Relaxed surfaces of Zn3In2O6 (P21/m)

Miller indices refer to the conventional cell with roughly a = 5.8 Å, b = 6.8 Å, c = 14.1 Å, beta = 97.9°. A slab's termination, or an adsorbate's site, needn't be the most stable one. Unless it was free, the lattice is the bulk crystal's, which may come from another functional.

A (001) slab (8 In, 24 O and 12 Zn atoms), relaxed in r2SCAN:
44
Lattice="5.8398 0 0 0 6.752 0 0 0 26.3139" pbc="T T F"
O 5.816 0.05 7.12
O 5.816 3.326 7.12
O 3.011 5.064 7.09
In 0.999 5.064 7.428
Zn 0.905 1.688 7.532
Zn 3.921 3.396 7.504
Zn 3.921 6.732 7.504
O 2.899 1.688 7.625
O 0.831 1.688 9.65
O 3.956 3.483 9.612
O 1.022 5.064 9.599
O 3.956 6.645 9.612
In 2.92 1.688 9.901
Zn 0.007 3.427 10.165
Zn 2.939 5.064 10.179
Zn 0.007 6.701 10.165
O 2.93 1.688 12.041
O 0.006 3.409 12.132
O 2.935 5.064 12.147
O 0.006 6.719 12.132
In 0.975 1.688 13.116
In 3.902 0 13.157
In 3.902 3.376 13.157
In 0.99 5.064 13.198
O 1.959 0.033 14.182
O 4.87 1.688 14.167
O 1.959 3.343 14.182
O 4.874 5.064 14.273
Zn 1.958 0.051 16.149
Zn 4.865 1.688 16.135
Zn 1.958 3.325 16.149
In 4.885 5.064 16.413
O 3.848 0.107 16.702
O 0.943 1.688 16.715
O 3.848 3.269 16.702
O 1.134 5.064 16.664
O 4.906 5.064 18.689
Zn 3.884 0.02 18.81
Zn 3.884 3.356 18.81
Zn 1.06 5.064 18.782
In 0.966 1.688 18.886
O 4.793 1.688 19.223
O 1.989 3.426 19.194
O 1.989 6.702 19.194

A (001) slab with CO added as an adsorbate (1 C, 16 In, 49 O and 24 Zn atoms), relaxed in r2SCAN with the first 48 atoms held:
90
Lattice="5.8398 6.752 0 -5.8398 6.752 0 0 0 26.3139" pbc="T T F"
O -2.828 5.064 5.84
O 3.011 5.064 5.84
O -0.024 0.05 5.87
O -0.024 3.326 5.87
O -0.024 6.802 5.87
O -0.024 10.078 5.87
In 0.999 5.064 6.178
In 0.999 11.816 6.178
Zn 0.905 1.688 6.282
Zn -1.919 3.396 6.254
Zn -1.919 6.732 6.254
Zn 3.921 6.732 6.254
Zn 0.905 8.44 6.282
Zn -1.919 10.148 6.254
O -2.941 8.44 6.375
O 2.899 8.44 6.375
O 1.022 5.064 8.349
O 1.022 11.816 8.349
O 0.831 1.688 8.4
O -1.883 3.483 8.362
O -1.883 6.645 8.362
O 3.956 6.645 8.362
O 0.831 8.44 8.4
O -1.883 10.235 8.362
In -2.92 8.44 8.651
In 2.92 8.44 8.651
Zn 0.007 3.427 8.915
Zn -2.9 5.064 8.929
Zn 2.939 5.064 8.929
Zn 0.007 6.701 8.915
Zn 0.007 10.179 8.915
Zn 0.007 13.453 8.915
O -2.909 8.44 10.791
O 2.93 8.44 10.791
O 0.006 3.409 10.882
O -2.905 5.064 10.897
O 2.935 5.064 10.897
O 0.006 6.719 10.882
O 0.006 10.161 10.882
O 0.006 13.471 10.882
In 0.975 1.688 11.866
In -1.937 3.376 11.907
In 0.99 5.064 11.948
In -1.937 6.752 11.907
In 3.902 6.752 11.907
In 0.975 8.44 11.866
In -1.937 10.128 11.907
In 0.99 11.816 11.948
O -0.969 1.688 12.921
O 1.959 3.342 12.936
O -3.881 6.786 12.936
O 1.959 6.786 12.93
O -0.969 8.44 12.915
O 1.959 10.095 12.93
O -0.966 5.064 13.02
O -0.965 11.816 13.019
Zn -0.965 1.688 14.893
Zn 1.956 3.318 14.907
Zn -3.884 6.811 14.906
Zn 1.959 6.803 14.895
Zn -0.972 8.44 14.879
Zn 1.959 10.077 14.895
In -0.954 5.063 15.156
In -0.955 11.818 15.156
O -1.992 3.27 15.446
O 1.134 5.065 15.408
O -1.988 6.859 15.447
O 3.847 6.858 15.446
O -1.987 10.021 15.446
O 1.134 11.815 15.408
O 0.945 1.688 15.492
O 0.944 8.44 15.464
O -0.932 5.062 17.436
O -0.932 11.819 17.436
Zn 1.062 5.066 17.521
Zn -1.95 6.771 17.548
Zn 3.879 6.771 17.55
Zn -1.951 10.111 17.548
Zn 1.062 11.815 17.519
Zn -1.961 3.358 17.551
In 0.965 8.44 17.632
In 0.962 1.69 17.685
O 1.998 3.437 17.934
O -3.842 6.692 17.935
O 1.986 6.703 17.946
O 1.986 10.178 17.946
O -1.062 1.688 17.961
O -1.048 8.441 17.982
C -4.417 8.307 20.375
O -3.868 8.154 21.344

A (001) slab with CO added as an adsorbate (1 C, 16 In, 49 O and 24 Zn atoms), relaxed in r2SCAN with the first 48 atoms held:
90
Lattice="5.8398 6.752 0 -5.8398 6.752 0 0 0 26.3139" pbc="T T F"
O -2.828 5.064 5.84
O 3.011 5.064 5.84
O -0.024 0.05 5.87
O -0.024 3.326 5.87
O -0.024 6.802 5.87
O -0.024 10.078 5.87
In 0.999 5.064 6.178
In 0.999 11.816 6.178
Zn 0.905 1.688 6.282
Zn -1.919 3.396 6.254
Zn -1.919 6.732 6.254
Zn 3.921 6.732 6.254
Zn 0.905 8.44 6.282
Zn -1.919 10.148 6.254
O -2.941 8.44 6.375
O 2.899 8.44 6.375
O 1.022 5.064 8.349
O 1.022 11.816 8.349
O 0.831 1.688 8.4
O -1.883 3.483 8.362
O -1.883 6.645 8.362
O 3.956 6.645 8.362
O 0.831 8.44 8.4
O -1.883 10.235 8.362
In -2.92 8.44 8.651
In 2.92 8.44 8.651
Zn 0.007 3.427 8.915
Zn -2.9 5.064 8.929
Zn 2.939 5.064 8.929
Zn 0.007 6.701 8.915
Zn 0.007 10.179 8.915
Zn 0.007 13.453 8.915
O -2.909 8.44 10.791
O 2.93 8.44 10.791
O 0.006 3.409 10.882
O -2.905 5.064 10.897
O 2.935 5.064 10.897
O 0.006 6.719 10.882
O 0.006 10.161 10.882
O 0.006 13.471 10.882
In 0.975 1.688 11.866
In -1.937 3.376 11.907
In 0.99 5.064 11.948
In -1.937 6.752 11.907
In 3.902 6.752 11.907
In 0.975 8.44 11.866
In -1.937 10.128 11.907
In 0.99 11.816 11.948
O -0.97 1.688 12.916
O 1.959 3.343 12.93
O -3.879 6.785 12.936
O 1.96 6.786 12.931
O -0.971 8.439 12.921
O 1.959 10.095 12.93
O -0.966 5.065 13.025
O -0.965 11.816 13.022
Zn -0.974 1.688 14.881
Zn 1.961 3.327 14.895
Zn -3.87 6.802 14.906
Zn 1.961 6.803 14.897
Zn -0.979 8.432 14.891
Zn 1.959 10.078 14.896
In -0.955 5.066 15.167
In -0.954 11.816 15.159
O -1.993 3.267 15.447
O 1.139 5.065 15.411
O -1.99 10.022 15.45
O 1.135 11.816 15.414
O 0.945 1.689 15.46
O -1.99 6.857 15.48
O 3.85 6.859 15.451
O 0.945 8.44 15.463
O -0.92 5.044 17.427
O -0.934 11.816 17.438
Zn 1.068 5.062 17.528
Zn 1.059 11.815 17.528
In 0.964 1.693 17.625
Zn -1.954 3.351 17.554
Zn -1.939 6.744 17.625
Zn 3.885 6.77 17.558
In 0.972 8.443 17.629
Zn -1.955 10.109 17.553
O 1.993 3.424 17.95
O -3.861 6.704 17.947
O 1.99 6.702 17.946
O 1.992 10.182 17.949
O -1.047 1.685 17.974
O -1.039 8.449 17.977
C -1.98 6.708 20.211
O -2.392 7.271 21.095

A (001) slab (16 In, 48 O and 24 Zn atoms), relaxed in HSE06+D4 with the first 48 atoms held:
88
Lattice="5.8398 6.752 0 -5.8398 6.752 0 0 0 26.3139" pbc="T T F"
O -2.828 5.064 5.84
O 3.011 5.064 5.84
O -0.024 0.05 5.87
O -0.024 3.326 5.87
O -0.024 6.802 5.87
O -0.024 10.078 5.87
In 0.999 5.064 6.178
In 0.999 11.816 6.178
Zn 0.905 1.688 6.282
Zn -1.919 3.396 6.254
Zn -1.919 6.732 6.254
Zn 3.921 6.732 6.254
Zn 0.905 8.44 6.282
Zn -1.919 10.148 6.254
O -2.941 8.44 6.375
O 2.899 8.44 6.375
O 1.022 5.064 8.349
O 1.022 11.816 8.349
O 0.831 1.688 8.4
O -1.883 3.483 8.362
O -1.883 6.645 8.362
O 3.956 6.645 8.362
O 0.831 8.44 8.4
O -1.883 10.235 8.362
In -2.92 8.44 8.651
In 2.92 8.44 8.651
Zn 0.007 3.427 8.915
Zn -2.9 5.064 8.929
Zn 2.939 5.064 8.929
Zn 0.007 6.701 8.915
Zn 0.007 10.179 8.915
Zn 0.007 13.453 8.915
O -2.909 8.44 10.791
O 2.93 8.44 10.791
O 0.006 3.409 10.882
O -2.905 5.064 10.897
O 2.935 5.064 10.897
O 0.006 6.719 10.882
O 0.006 10.161 10.882
O 0.006 13.471 10.882
In 0.975 1.688 11.866
In -1.937 3.376 11.907
In 0.99 5.064 11.948
In -1.937 6.752 11.907
In 3.902 6.752 11.907
In 0.975 8.44 11.866
In -1.937 10.128 11.907
In 0.99 11.816 11.948
O -0.97 1.688 12.895
O 1.959 3.344 12.91
O -3.88 6.784 12.91
O 1.959 6.784 12.91
O -0.97 8.44 12.895
O 1.959 10.096 12.91
O -0.965 5.064 13.007
O -0.965 11.816 13.007
Zn -0.974 1.688 14.858
Zn 1.961 3.329 14.872
Zn -3.879 6.799 14.872
Zn 1.961 6.799 14.872
Zn -0.974 8.44 14.858
Zn 1.961 10.081 14.872
In -0.956 5.064 15.131
In -0.956 11.816 15.131
O 0.947 1.688 15.428
O -1.985 3.278 15.409
O 1.121 5.064 15.373
O -1.985 6.85 15.409
O 3.855 6.85 15.409
O 0.947 8.44 15.428
O -1.985 10.03 15.409
O 1.121 11.816 15.373
O -0.935 5.064 17.394
O -0.935 11.816 17.394
Zn -1.955 3.356 17.515
Zn 1.058 5.064 17.488
Zn -1.955 6.772 17.515
Zn 3.885 6.772 17.515
Zn -1.955 10.108 17.515
Zn 1.058 11.816 17.488
In 0.968 1.688 17.581
In 0.968 8.44 17.581
O -1.033 1.688 17.913
O 1.984 3.418 17.883
O -3.855 6.71 17.883
O 1.984 6.71 17.883
O -1.033 8.44 17.913
O 1.984 10.17 17.883

A (001) slab with CO added as an adsorbate (1 C, 16 In, 49 O and 24 Zn atoms), relaxed in HSE06+D4 with the first 48 atoms held:
90
Lattice="5.8398 6.752 0 -5.8398 6.752 0 0 0 26.3139" pbc="T T F"
O -2.828 5.064 5.84
O 3.011 5.064 5.84
O -0.024 0.05 5.87
O -0.024 3.326 5.87
O -0.024 6.802 5.87
O -0.024 10.078 5.87
In 0.999 5.064 6.178
In 0.999 11.816 6.178
Zn 0.905 1.688 6.282
Zn -1.919 3.396 6.254
Zn -1.919 6.732 6.254
Zn 3.921 6.732 6.254
Zn 0.905 8.44 6.282
Zn -1.919 10.148 6.254
O -2.941 8.44 6.375
O 2.899 8.44 6.375
O 1.022 5.064 8.349
O 1.022 11.816 8.349
O 0.831 1.688 8.4
O -1.883 3.483 8.362
O -1.883 6.645 8.362
O 3.956 6.645 8.362
O 0.831 8.44 8.4
O -1.883 10.235 8.362
In -2.92 8.44 8.651
In 2.92 8.44 8.651
Zn 0.007 3.427 8.915
Zn -2.9 5.064 8.929
Zn 2.939 5.064 8.929
Zn 0.007 6.701 8.915
Zn 0.007 10.179 8.915
Zn 0.007 13.453 8.915
O -2.909 8.44 10.791
O 2.93 8.44 10.791
O 0.006 3.409 10.882
O -2.905 5.064 10.897
O 2.935 5.064 10.897
O 0.006 6.719 10.882
O 0.006 10.161 10.882
O 0.006 13.471 10.882
In 0.975 1.688 11.866
In -1.937 3.376 11.907
In 0.99 5.064 11.948
In -1.937 6.752 11.907
In 3.902 6.752 11.907
In 0.975 8.44 11.866
In -1.937 10.128 11.907
In 0.99 11.816 11.948
O -0.97 1.688 12.899
O 1.959 3.343 12.914
O -3.88 6.785 12.914
O 1.959 6.785 12.909
O -0.97 8.44 12.894
O 1.959 10.095 12.909
O -0.965 5.064 13.003
O -0.965 11.816 13.003
Zn -0.968 1.688 14.864
Zn 1.959 3.323 14.879
Zn -3.881 6.805 14.878
Zn 1.961 6.799 14.868
Zn -0.973 8.44 14.852
Zn 1.961 10.081 14.868
In -0.954 5.062 15.124
In -0.955 11.817 15.124
O 0.947 1.688 15.448
O -1.986 3.28 15.404
O 1.121 5.065 15.367
O -1.981 6.849 15.403
O 3.854 6.848 15.403
O 0.946 8.44 15.427
O -1.981 10.031 15.404
O 1.121 11.815 15.367
O -0.933 5.062 17.393
O -0.933 11.818 17.393
Zn -1.959 3.356 17.505
Zn 1.059 5.065 17.477
Zn -1.95 6.77 17.501
Zn 3.881 6.771 17.505
Zn -1.951 10.109 17.502
Zn 1.059 11.814 17.475
In 0.963 1.689 17.619
In 0.966 8.44 17.578
O -1.047 1.688 17.9
O 1.992 3.426 17.869
O -3.847 6.701 17.87
O 1.981 6.711 17.884
O -1.036 8.44 17.921
O 1.981 10.169 17.884
C -4.418 8.322 20.359
O -3.902 8.184 21.343

A (001) slab with CO added as an adsorbate (1 C, 16 In, 49 O and 24 Zn atoms), relaxed in HSE06+D4 with the first 48 atoms held:
90
Lattice="5.8398 6.752 0 -5.8398 6.752 0 0 0 26.3139" pbc="T T F"
O -2.828 5.064 5.84
O 3.011 5.064 5.84
O -0.024 0.05 5.87
O -0.024 3.326 5.87
O -0.024 6.802 5.87
O -0.024 10.078 5.87
In 0.999 5.064 6.178
In 0.999 11.816 6.178
Zn 0.905 1.688 6.282
Zn -1.919 3.396 6.254
Zn -1.919 6.732 6.254
Zn 3.921 6.732 6.254
Zn 0.905 8.44 6.282
Zn -1.919 10.148 6.254
O -2.941 8.44 6.375
O 2.899 8.44 6.375
O 1.022 5.064 8.349
O 1.022 11.816 8.349
O 0.831 1.688 8.4
O -1.883 3.483 8.362
O -1.883 6.645 8.362
O 3.956 6.645 8.362
O 0.831 8.44 8.4
O -1.883 10.235 8.362
In -2.92 8.44 8.651
In 2.92 8.44 8.651
Zn 0.007 3.427 8.915
Zn -2.9 5.064 8.929
Zn 2.939 5.064 8.929
Zn 0.007 6.701 8.915
Zn 0.007 10.179 8.915
Zn 0.007 13.453 8.915
O -2.909 8.44 10.791
O 2.93 8.44 10.791
O 0.006 3.409 10.882
O -2.905 5.064 10.897
O 2.935 5.064 10.897
O 0.006 6.719 10.882
O 0.006 10.161 10.882
O 0.006 13.471 10.882
In 0.975 1.688 11.866
In -1.937 3.376 11.907
In 0.99 5.064 11.948
In -1.937 6.752 11.907
In 3.902 6.752 11.907
In 0.975 8.44 11.866
In -1.937 10.128 11.907
In 0.99 11.816 11.948
O -0.97 1.688 12.894
O 1.96 3.344 12.909
O -3.879 6.784 12.914
O 1.96 6.785 12.91
O -0.971 8.439 12.899
O 1.959 10.096 12.909
O -0.965 5.065 13.007
O -0.965 11.816 13.005
Zn -0.975 1.688 14.854
Zn 1.962 3.331 14.868
Zn -3.871 6.798 14.876
Zn 1.962 6.799 14.869
Zn -0.979 8.434 14.862
Zn 1.961 10.081 14.868
In -0.954 5.065 15.131
In -0.954 11.816 15.126
O 0.947 1.689 15.422
O -1.986 3.277 15.404
O 1.125 5.064 15.369
O -1.983 6.848 15.427
O 3.856 6.849 15.407
O 0.947 8.44 15.425
O -1.984 10.031 15.406
O 1.121 11.815 15.372
O -0.924 5.047 17.382
O -0.936 11.816 17.394
Zn -1.954 3.352 17.508
Zn 1.064 5.062 17.483
Zn 3.885 6.77 17.511
Zn -1.954 10.108 17.507
Zn 1.057 11.816 17.482
In 0.965 1.691 17.57
Zn -1.941 6.75 17.557
In 0.971 8.442 17.574
O -1.035 1.686 17.912
O 1.987 3.415 17.886
O -3.864 6.713 17.881
O 1.984 6.711 17.883
O -1.029 8.447 17.912
O 1.986 10.172 17.886
C -2.002 6.716 20.214
O -2.404 7.227 21.128
